Relaxed crystal structures

BaSr2Sn2O7 (P42/mnm), relaxed in r2SCAN:
{"group": "P4_2/mnm", "cell": {"a": 5.81, "c": 20.736}, "sites": [["Ba", "4f", 0.2512, 0.2512, 0], ["Sr", "8j", 0.262, 0.262, 0.1867], ["Sn", "8j", 0.2508, 0.2508, 0.3994], ["O", "4g", 0.7698, 0.2302, 0], ["O", "8j", 0.222, 0.222, 0.3017], ["O", "8h", 0, 0.5, 0.1003], ["O", "4e", 0, 0, 0.1098], ["O", "4e", 0, 0, 0.4087]]}

SrCdO2 (R-3m), relaxed in r2SCAN:
{"group": "R-3m", "cell": {"a": 3.52, "c": 16.61}, "sites": [["Sr", "3a", 0, 0, 0], ["Cd", "3b", 0, 0, 0.5], ["O", "6c", 0, 0, 0.245]]}

SrCa5Cd2O8 (Cmmm), relaxed in r2SCAN:
{"group": "Cmmm", "cell": {"a": 6.829, "b": 9.574, "c": 6.838}, "sites": [["Sr", "2a", 0, 0, 0], ["Cd", "2b", 0.5, 0, 0], ["Ca", "2c", 0.5, 0, 0.5], ["Cd", "2d", 0, 0, 0.5], ["Ca", "8m", 0.25, 0.25, 0.2539], ["O", "8o", 0.2543, 0, 0.2584], ["O", "4i", 0, 0.2581, 0], ["O", "4j", 0, 0.2497, 0.5]]}

SrCaZn2O4 (P21/m), relaxed in r2SCAN:
{"group": "P2_1/m", "cell": {"a": 5.725, "b": 3.257, "c": 11.048, "beta": 91.83}, "sites": [["Sr", "2e", 0.6762, 0.75, 0.3626], ["Ca", "2e", 0.1512, 0.75, 0.1333], ["Zn", "2e", 0.188, 0.25, 0.3672], ["Zn", "2e", 0.6646, 0.25, 0.1138], ["O", "2e", 0.256, 0.75, 0.4605], ["O", "2e", 0.761, 0.75, 0.0254], ["O", "2e", 0.931, 0.25, 0.2483], ["O", "2e", 0.4225, 0.25, 0.2326]]}

SrCa3Cd2O6 (C2/m), relaxed in r2SCAN:
{"group": "C2/m", "cell": {"a": 5.914, "b": 10.253, "c": 5.885, "beta": 109.46}, "sites": [["Sr", "2a", 0, 0, 0], ["Cd", "4g", 0, 0.3339, 0], ["Ca", "2d", 0, 0.5, 0.5], ["Ca", "4h", 0, 0.1694, 0.5], ["O", "4i", 0.7448, 0, 0.2606], ["O", "8j", 0.2575, 0.1712, 0.2572]]}

SrZnO2 (Pnma), relaxed in r2SCANh:
{"group": "Pnma", "cell": {"a": 5.809, "b": 3.329, "c": 11.31}, "sites": [["Sr", "4c", 0.6919, 0.75, 0.3691], ["Zn", "4c", 0.2063, 0.25, 0.3687], ["O", "4c", 0.2616, 0.75, 0.4584], ["O", "4c", 0.9506, 0.25, 0.2582]]}
